Relaxed crystal structures

CuNi2O3 (C2/m), relaxed in r2SCAN:
{"group": "C2/m", "cell": {"a": 5.293, "b": 2.859, "c": 14.898, "beta": 97.98}, "sites": [["Ni", "2a", 0, 0, 0], ["Cu", "4i", 0.2998, 0, 0.1688], ["Ni", "4i", 0.5982, 0, 0.3372], ["Ni", "2c", 0, 0, 0.5], ["O", "4i", 0.7166, 0, 0.0778], ["O", "4i", 0.884, 0, 0.2598], ["O", "4i", 0.2995, 0, 0.4189]]}

Mg2VO3 (C2/m), relaxed in r2SCAN:
{"group": "C2/m", "cell": {"a": 9.486, "b": 4.249, "c": 8.99, "beta": 108.57}, "sites": [["V", "2a", 0, 0, 0], ["Mg", "4i", 0.3326, 0, 0.112], ["V", "4i", 0.6648, 0, 0.2213], ["Mg", "4i", -0.0014, 0, 0.3333], ["Mg", "4i", 0.3334, 0, 0.4465], ["O", "2b", 0, 0.5, 0], ["O", "4i", 0.8327, 0, 0.1104], ["O", "4i", 0.1697, 0, 0.2279], ["O", "4i", 0.4956, 0, 0.334], ["O", "4i", 0.8358, 0, 0.4487]]}

Mg2VO3 (Imm2), relaxed in r2SCAN:
{"group": "Imm2", "cell": {"a": 4.24, "b": 8.995, "c": 8.991}, "sites": [["V", "2a", 0, 0, 0.002], ["V", "4d", 0, 0.3342, 0.6569], ["Mg", "2a", 0, 0, 0.3279], ["Mg", "2a", 0, 0, 0.6619], ["Mg", "4d", 0, 0.3338, -0.0064], ["Mg", "4d", 0, 0.3337, 0.3268], ["O", "2b", 0, 0.5, 0.16], ["O", "2b", 0, 0.5, 0.4846], ["O", "2b", 0, 0.5, 0.8307], ["O", "4d", 0, 0.1717, 0.1658], ["O", "4d", 0, 0.1641, 0.4912], ["O", "4d", 0, 0.1665, 0.8289]]}

Mg2VO3 (Cm), relaxed in r2SCAN:
{"group": "Cm", "cell": {"a": 9.437, "b": 4.248, "c": 9.009, "beta": 108.53}, "sites": [["V", "2a", 0, 0, 0], ["V", "2a", 0.3356, 0, 0.1113], ["Mg", "2a", 0.6697, 0, 0.2257], ["Mg", "2a", 0.0025, 0, 0.3348], ["Mg", "2a", 0.3373, 0, 0.4462], ["Mg", "2a", 0.6711, 0, 0.5552], ["Mg", "2a", 0.0049, 0, 0.6655], ["V", "2a", 0.3417, 0, 0.7803], ["Mg", "2a", 0.671, 0, 0.8884], ["O", "2a", 0.5125, 0, 0.0051], ["O", "2a", 0.8321, 0, 0.115], ["O", "2a", 0.1685, 0, 0.2291], ["O", "2a", 0.5049, 0, 0.3372], ["O", "2a", 0.8377, 0, 0.4457], ["O", "2a", 0.1694, 0, 0.5536], ["O", "2a", 0.5077, 0, 0.6653], ["O", "2a", 0.8338, 0, 0.7723], ["O", "2a", 0.1672, 0, 0.8844]]}

Mg2VO3 (C2/m), relaxed in r2SCAN:
{"group": "C2/m", "cell": {"a": 9.383, "b": 4.249, "c": 9.052, "beta": 108.67}, "sites": [["V", "2a", 0, 0, 0], ["V", "4i", 0.3265, 0, 0.1094], ["Mg", "4i", 0.6635, 0, 0.2249], ["Mg", "4i", -0.0014, 0, 0.3361], ["Mg", "4i", 0.3329, 0, 0.445], ["O", "2b", 0, 0.5, 0], ["O", "4i", 0.8327, 0, 0.1205], ["O", "4i", 0.1639, 0, 0.2299], ["O", "4i", 0.4997, 0, 0.3365], ["O", "4i", 0.8327, 0, 0.4446]]}

Mg2VO3 (Imm2), relaxed in r2SCAN:
{"group": "Imm2", "cell": {"a": 3.028, "b": 37.918, "c": 2.975}, "sites": [["Mg", "4d", 0, 0.112, 0], ["Mg", "4d", 0, 0.2224, 0.0007], ["Mg", "4d", 0, 0.3327, 0.0007], ["V", "2a", 0, 0, 0.9051], ["V", "4d", 0, 0.4448, 0.0023], ["O", "2b", 0, 0.5, 0.902], ["O", "4d", 0, 0.0568, 0.9968], ["O", "4d", 0, 0.1673, 0.0008], ["O", "4d", 0, 0.2776, 0.0007], ["O", "4d", 0, 0.3876, 0.0008]]}

Mg2VO3 (P-3m1), relaxed in r2SCAN:
{"group": "P-3m1", "cell": {"a": 2.981, "c": 14.822}, "sites": [["V", "2d", "1/3", "2/3", 0.0864], ["Mg", "2c", 0, 0, 0.2545], ["Mg", "2d", "1/3", "2/3", 0.5818], ["O", "1a", 0, 0, 0], ["O", "2d", "1/3", "2/3", 0.8254], ["O", "2d", "1/3", "2/3", 0.3364], ["O", "1b", 0, 0, 0.5]]}

Mg2VO3 (P-3m1), relaxed in HSE06:
{"group": "P-3m1", "cell": {"a": 2.978, "c": 7.405}, "sites": [["V", "1a", 0, 0, 0], ["Mg", "2d", "1/3", "2/3", 0.6637], ["O", "2d", "1/3", "2/3", 0.1761], ["O", "1b", 0, 0, 0.5]]}
